Relaxed structures: amorphous Si68Al26P6 oxide

A learned potential made each cell by melting and quenching, and DFT then relaxed it at 0 K.

A cell of the glass, with its volume free (Al8O63P2Si23), relaxed in r2SCAN+rVV10:
96
Lattice="10.9338 0 0 0 10.9338 0 0 0 10.9338" pbc="T T T"
O 2.12 5.115 0.164
O 0.79 9.272 0.203
Si 7.494 4.968 0.572
O 4.029 3.428 0.895
O 4.801 9.839 1.016
Si 6.383 10.078 1.003
O 6.838 0.672 1.191
O 1.738 2.237 1.208
O 8.924 4.492 1.167
O 9.477 10.407 1.249
Si 3.52 10.764 1.28
Si 2.154 5.798 1.631
O 1.795 7.326 1.564
Si 1.337 8.832 1.618
O 6.34 5.223 1.729
Si 3.161 2.527 1.991
O 2.501 9.834 2.113
O 3.918 1.11 2.195
O 3.685 5.771 2.171
Al 10.107 4.574 2.39
O 0.914 5.012 2.397
O 7.025 9.512 2.441
Si 5.2 5.814 2.739
Si 10.101 10.144 2.707
Al 7.448 0.62 2.812
O 0.176 8.915 2.784
O 0.072 0.639 2.931
O 8.752 1.811 3.087
O 5.614 7.366 3.067
O 10.815 3.096 3.349
O 2.826 3.227 3.365
P 10.175 1.739 3.598
Si 6.78 8.341 3.579
O 9.326 5.221 3.757
O 8.174 7.577 3.785
O 9.105 10.246 4.015
O 6.307 0.712 4.096
Al 1.473 4.012 4.061
O 5.134 5.059 4.164
O 1.839 5.615 4.649
Si 9.066 6.522 4.616
O 6.416 9.141 4.945
O 10.497 7.162 4.998
O 10.239 1.372 5.119
Si 6.252 10.702 5.367
Si 0.965 6.587 5.546
Si 5.126 4.415 5.633
O 0.99 3.355 5.724
Al 9.406 10.703 5.767
O 4.205 3.138 5.885
O 6.662 3.962 5.879
O 1.858 7.874 5.94
O 8.249 6.122 5.98
O 7.657 0.263 6.207
O 9.156 3.614 6.312
O 5.061 10.812 6.407
Si 7.97 4.619 6.509
Al 10.381 2.466 6.677
O 4.777 5.554 6.832
O 9.821 9.286 6.764
O 0.653 5.738 6.94
Si 1.136 4.209 7.143
O 9.641 0.918 7.347
Al 3.9 2.712 7.545
Si 2.153 8.205 7.482
O 2.924 9.581 7.506
O 2.716 4.284 7.658
Si 4.105 10.641 7.724
Si 8.068 0.85 7.776
O 3.411 1.123 7.916
O 0.273 3.226 8.048
Si 3.728 5.586 8.066
O 7.525 4.907 8.153
O 2.984 7 8.186
O 0.711 8.363 8.237
P 10.13 8.681 8.157
O 7.699 2.282 8.364
O 5.324 3.156 8.435
O 9.381 7.374 8.375
O 6.728 7.966 8.432
O 7.485 10.61 8.646
Si 6.787 3.508 8.933
Al 7.825 6.694 8.908
O 5.028 10.019 8.907
Si 6.509 9.391 9.124
O 9.823 9.673 9.259
O 4.137 5.087 9.567
O 2.537 2.826 9.784
O 0.382 0.988 10.234
O 6.95 3.77 10.498
Si 1.809 1.579 10.634
Si 3.254 4.094 10.556
O 7.687 6.257 10.561
O 6.917 9.242 10.686
Al 10.527 10.423 10.696
O 2.918 0.373 10.799

A cell of the glass, with its volume free (Al10O66P2Si23), relaxed in r2SCAN+rVV10:
101
Lattice="11.5131 0 0 0 11.5131 0 0 0 11.5131" pbc="T T T"
O 7.235 5.399 0.063
O 5.459 8.108 0.243
Al 9.045 8.904 0.205
Si 2.538 5.05 0.315
O 6.904 0.667 0.426
Si 4.284 9.039 0.78
O 2.539 3.539 0.903
Si 6.263 4.411 0.885
O 5.023 10.617 0.906
O 9.204 7.179 0.957
O 0.76 7.968 1.027
Si 0.793 6.382 1.081
O 8.504 10.206 1.142
O 0.077 2.563 1.18
O 9.192 1.347 1.283
Si 8.082 0.189 1.516
O 2.317 6.005 1.65
O 1.554 10.337 1.593
O 5.056 5.083 1.811
Si 1.526 2.809 1.907
O 7.173 3.572 1.967
O 11.091 5.746 1.962
Si 10.52 1.729 2.082
O 3.58 8.646 2.158
O 2.134 1.37 2.331
Al 1.844 8.669 2.264
Si 9.706 6.473 2.396
O 11.212 0.327 2.531
Si 1.286 0.03 2.659
O 7.484 0.273 2.974
O 8.713 5.377 3.049
O 4.532 0.438 3.305
O 1.228 3.566 3.34
O 10.328 2.614 3.435
O 4.22 3.169 3.432
Si 7.618 4.215 3.407
Si 4.776 4.71 3.386
O 9.97 7.67 3.438
O 0.987 8.47 3.742
Al 6.096 0.019 3.908
O 6.265 4.858 4.054
Si 4.27 1.752 4.196
O 1.662 11.117 4.162
O 3.745 5.568 4.29
Si 0.072 3.037 4.383
O 8.061 3.082 4.483
Si 11.172 8.05 4.487
O 5.828 1.714 4.898
O 0.558 1.755 5.224
O 6.38 10.452 5.191
O 3.135 1.479 5.312
Si 1.724 0.637 5.436
O 11.166 4.181 5.448
O 11.466 6.761 5.41
O 10.536 9.124 5.536
Si 7.195 2.329 5.636
Si 3.52 5.431 5.909
O 7.823 0.949 6.234
Si 0.352 5.434 6.173
O 1.932 5.241 6.286
O 4.277 4.069 6.384
Si 7.164 10.941 6.501
O 6.837 3.475 6.725
O 4.119 6.677 6.67
O 8.346 9.872 6.816
O 1.495 11.351 6.785
Si 9.739 9.144 6.928
Si 5.366 3.511 7.448
O 9.545 7.553 7.519
O 11.14 5.6 7.697
O 3.001 9.041 7.72
O 5.1 1.994 7.81
Al 4.26 7.943 7.778
O 6.175 10.944 7.761
O 10.595 9.845 8.106
Al 2.21 10.483 8.091
Al 5.031 0.448 8.465
P 10.389 6.68 8.495
O 3.316 0.164 8.742
O 5.335 4.423 8.8
O 5.576 7.957 8.814
O 11.443 7.624 9.132
Si 11.24 9.265 9.465
O 9.529 6.043 9.575
O 1.144 10.042 9.607
O 3.39 2.905 9.816
Si 4.513 3.994 10.135
Al 3.173 1.258 10.157
Al 6.259 8.492 10.256
O 5.001 0.706 10.392
O 6.462 10.267 10.384
O 7.961 8.069 10.54
O 3.721 5.29 10.769
O 10.419 9.405 10.803
Al 8.422 6.425 10.956
O 3.187 9.343 11.146
O 2.012 0.613 11.171
O 1.046 5.5 11.22
O 5.539 3.472 11.294
Al 1.868 10.439 11.29
P 5.842 11.284 11.307

A cell of the glass, with its volume free (Al10O68P2Si24), relaxed in r2SCAN+rVV10:
104
Lattice="11.4325 0 0 0 11.4325 0 0 0 11.4325" pbc="T T T"
O 8.827 8.892 0.046
Si 5.959 8.235 0.072
O 7.873 0.242 0.168
Al 0.726 7.417 0.166
Si 7.643 1.809 0.295
O 4.596 7.457 0.435
O 1.606 0.864 0.474
Al 9.202 10.675 0.539
O 2.126 8.172 0.83
O 10.832 11.211 0.955
O 10.997 2.231 1.119
O 3.64 2.479 1.174
P 0.431 0.79 1.37
O 5.605 4.246 1.41
O 11.424 6.521 1.477
Si 3.386 7.467 1.5
O 6.78 8.3 1.494
O 2.855 5.843 1.598
Si 8.364 8.422 1.641
O 7.759 2.236 1.866
Si 4.655 3.153 2.144
O 1.31 3.951 2.054
O 8.861 9.873 2.17
O 9.097 7.2 2.348
Al 11.121 3.498 2.507
P 2.345 4.872 2.644
O 0.741 0.794 2.826
Si 10.545 6.553 2.827
O 3.871 7.882 2.964
O 3.642 4.073 3.147
Si 6.969 1.654 3.189
O 5.442 2.224 3.162
O 10.202 4.905 3.164
O 6.968 0.082 3.268
Al 8.337 10.569 3.765
O 10.782 2.65 3.997
O 1.96 5.386 4.016
O 11.209 7.238 4.101
O 9.668 0.071 4.205
Al 11.115 0.902 4.298
O 7.689 2.337 4.446
Si 3.948 7.736 4.619
O 7.708 9.178 4.569
Al 10.015 3.972 4.9
Al 3.459 4.813 4.92
O 4.383 6.218 5.006
O 2.478 8.053 5.168
O 5.13 8.684 5.187
Al 0.778 7.915 5.405
O 0.722 0.541 5.593
Si 6.598 9.114 5.718
O 11.186 4.829 5.79
O 3.502 3.414 5.854
O 0.006 9.375 5.883
Si 7.529 2.765 6.005
O 8.808 3.73 6.113
O 6.107 3.528 6.198
O 6.451 10.549 6.447
Si 0.566 10.713 6.56
O 9.533 6.78 6.667
O 4.91 1.244 6.755
Si 4.714 2.861 6.754
Si 10.827 5.833 6.949
O 7.167 8.08 6.864
O 7.489 1.479 7.029
O 0.719 6.824 7.072
Si 6.228 0.446 7.306
O 1.986 10.335 7.268
Si 8.358 7.356 7.623
O 10.981 11.202 7.786
O 4.504 3.321 8.269
O 10.661 5.104 8.394
O 7.763 6.093 8.465
Al 1.71 6.623 8.63
O 2.701 5.222 8.674
O 9.097 8.332 8.756
Si 2.315 9.798 8.752
O 6.083 0.054 8.881
O 2.136 8.225 8.98
O 3.865 10.098 9.015
Si 3.491 3.981 9.341
Si 11.234 11.319 9.354
O 1.241 10.661 9.708
Si 4.992 10.825 9.911
O 11.088 1.399 9.96
O 2.603 2.821 10.027
Si 10.752 5.378 9.97
Si 7.782 6.069 10.074
Si 9.768 8.874 10.097
O 9.914 10.539 10.062
O 0.704 6.229 10.18
O 4.56 4.525 10.473
O 9.39 6.108 10.513
O 6.904 7.327 10.55
O 11.011 3.995 10.747
O 11.162 8.442 10.651
O 4.247 0.449 10.829
O 7.189 4.77 10.764
O 5.731 9.661 10.812
Si 10.47 2.515 10.912
O 8.892 2.534 10.958
O 6.283 2.428 11.098
Al 3.078 1.635 11.214
Si 5.858 4.007 11.243

A cell of the glass, with its volume free (Al8O63P2Si23), relaxed in r2SCAN+rVV10:
96
Lattice="11.1025 0 0 0 11.1025 0 0 0 11.1025" pbc="T T T"
O 10.516 1.953 0.006
O 6.139 3.381 0.023
Si 5.471 6.103 0.079
O 2.172 0.532 0.318
Si 5.821 1.838 0.298
O 10.364 4.59 0.508
O 2.169 7.434 0.489
O 9.893 8.323 0.577
O 10.948 10.517 0.766
Al 0.617 1.026 0.852
O 6.506 9.868 1.319
Si 7.043 0.263 1.491
O 5.701 5.751 1.625
O 5.851 1.367 1.884
O 8.11 4.532 1.893
Si 9.714 4.876 1.96
Si 2.097 7.627 2.068
Si 10.238 7.988 2.153
O 9.938 6.432 2.347
O 0.84 1.832 2.351
O 3.394 8.554 2.38
O 8.32 0.478 2.46
O 0.681 8.325 2.458
Si 6.795 5.118 2.652
O 2.234 6.291 3.002
O 10.407 3.957 3.071
O 9.312 8.943 3.08
Si 0.129 2.623 3.514
O 5.99 4.006 3.515
O 7.394 6.271 3.597
O 5.664 8.155 3.785
Si 4.172 8.74 3.803
Si 8.642 1.065 3.932
O 4.214 10.322 3.987
O 10.106 1.615 4.157
O 7.54 2.106 4.425
O 4.947 1.751 4.649
Si 6.106 2.85 4.622
Si 2.355 6.518 4.611
Si 9.022 9.24 4.635
O 1.155 3.086 4.654
Si 6.702 7.282 4.665
O 3.334 7.786 4.867
O 8.543 10.816 4.943
O 0.847 7.072 5.03
Si 4.598 0.22 5.212
O 7.869 8.305 5.19
O 2.645 5.149 5.392
O 10.478 9.066 5.386
O 6.05 6.463 5.833
Si 1.778 3.832 5.925
O 5.946 10.73 5.873
O 3.305 0.266 6.125
O 6.144 3.587 6.148
P 11.091 7.807 6.057
O 9.953 6.9 6.422
Al 7.461 11.071 6.571
O 0.563 4.514 6.812
O 2.575 2.871 6.887
Al 6.254 5.35 7.143
O 7.533 1.573 7.22
O 0.847 8.269 7.219
Al 3.27 1.375 7.441
Si 6.268 2.503 7.478
O 8.371 10.002 7.528
O 7.89 5.534 7.718
O 4.939 1.741 7.766
O 4.705 5.703 7.961
Al 9.231 6.508 7.982
Si 0.679 4.745 8.397
O 6.428 3.702 8.576
O 11.04 6.205 8.744
O 2.222 4.904 8.828
O 2.728 0.527 8.856
Al 0.976 7.692 8.869
O 8.98 7.88 8.948
Si 3.537 5.802 9.005
Si 8.298 9.322 8.964
O 2.793 7.378 9.116
O 11.03 3.628 9.226
O 6.821 9.377 9.569
Si 7.089 4.105 10.005
O 0.488 8.969 9.956
O 9.341 10.13 10.024
O 8.579 3.566 10.077
Si 3.284 0.341 10.326
O 6.794 5.68 10.337
Si 10.123 3.369 10.542
O 4.113 5.509 10.513
O 4.01 9.875 10.54
O 4.535 1.341 10.617
Al 3.384 8.19 10.64
Al 5.797 9.387 10.915
P 10.472 9.523 10.859
O 5.104 7.717 11.029
O 7.157 0.902 11.059

A cell of the glass, with its volume free (Al10O68P2Si24), relaxed in r2SCAN+rVV10:
104
Lattice="11.394 0 0 0 11.394 0 0 0 11.394" pbc="T T T"
Si 0.406 2.76 0.277
O 0.154 1.128 0.437
O 2.278 5.168 0.559
O 9.972 6.559 0.605
O 1.65 10.492 0.855
O 6.02 2.738 1.014
O 7.242 6.239 1.173
P 0.848 0.234 1.501
O 0.466 3.325 1.802
Al 8.785 6.557 1.893
O 4.506 4.588 2.191
Al 2.872 5.116 2.191
O 1.728 1.183 2.398
Si 5.455 3.329 2.408
O 11.145 11.069 2.354
O 8.925 8.023 2.749
O 2.243 6.601 2.767
Si 1.177 2.649 3.088
O 6.898 3.789 3.068
O 8.814 5.366 3.237
O 4.785 2.223 3.359
O 2.352 3.673 3.584
O 3.766 8.677 3.69
O 8.726 10.412 3.887
Al 10.367 10.86 3.88
P 7.643 4.768 3.957
Si 2.881 7.358 4.003
Si 9.123 8.838 4.067
O 0.101 2.363 4.237
O 10.81 9.143 4.337
O 6.664 5.853 4.476
O 3.899 6.257 4.621
O 4.9 10.996 4.586
Al 5.176 1.269 4.755
Si 3.833 9.855 4.839
O 2.311 10.414 4.855
O 8.188 3.969 5.149
O 1.676 7.764 5.079
O 6.831 1.619 5.218
Al 3.295 3.57 5.246
O 11.22 0.035 5.286
Si 5.234 5.722 5.348
Al 0.908 9.511 5.26
O 4.95 4.142 5.404
O 8.512 8.161 5.374
Si 11.098 1.623 5.659
O 3.41 1.81 5.765
O 9.514 1.894 5.934
Si 7.976 2.498 5.884
O 4.248 9.065 6.233
O 2.378 4.323 6.508
O 5.447 6.689 6.611
O 0.85 1.979 6.735
Al 1.293 7.333 6.788
O 11.157 6.628 7.048
Si 8.23 8.163 6.955
O 0.934 9.097 7.028
Si 2.393 1.471 7.094
Si 5.212 8.194 7.194
O 6.752 8.725 7.248
O 7.434 2.893 7.362
O 8.539 6.621 7.405
O 2.655 6.689 7.548
O 2.132 11.29 7.477
O 10.03 4.266 7.656
Si 9.947 5.87 7.72
O 9.232 9.173 7.73
Si 2.9 5.119 7.828
O 4.442 4.793 8.147
Si 1.193 10.209 8.231
O 3.069 2.166 8.36
O 7.375 0.566 8.636
O 4.646 8.326 8.71
O 11.099 10.682 8.698
Si 7.559 2.17 8.781
Si 9.908 9.647 9.116
O 2.013 4.842 9.222
Al 9.94 3.934 9.383
Al 5.342 4.288 9.499
O 9.958 5.825 9.454
O 1.776 9.396 9.522
O 8.831 2.646 9.58
O 6.243 2.68 9.703
O 10.462 8.343 9.926
O 6.257 9.934 9.965
Si 7.409 11.026 9.986
Al 3.193 1.794 10.058
O 8.881 10.401 10.106
O 2.218 0.364 10.155
O 6.467 5.363 10.159
Si 5.062 8.873 10.181
O 8.061 7.427 10.366
O 4.025 3.681 10.499
Si 9.639 7.072 10.534
Si 2.555 4.345 10.648
Si 2.435 10.304 10.716
O 10.892 3.624 10.763
O 4.541 1.097 10.899
O 1.892 2.811 10.969
O 3.849 9.607 10.988
Si 6.8 6.626 11.083
O 5.537 7.652 11.106
O 7.148 0.691 11.201
Si 5.941 1.768 11.159
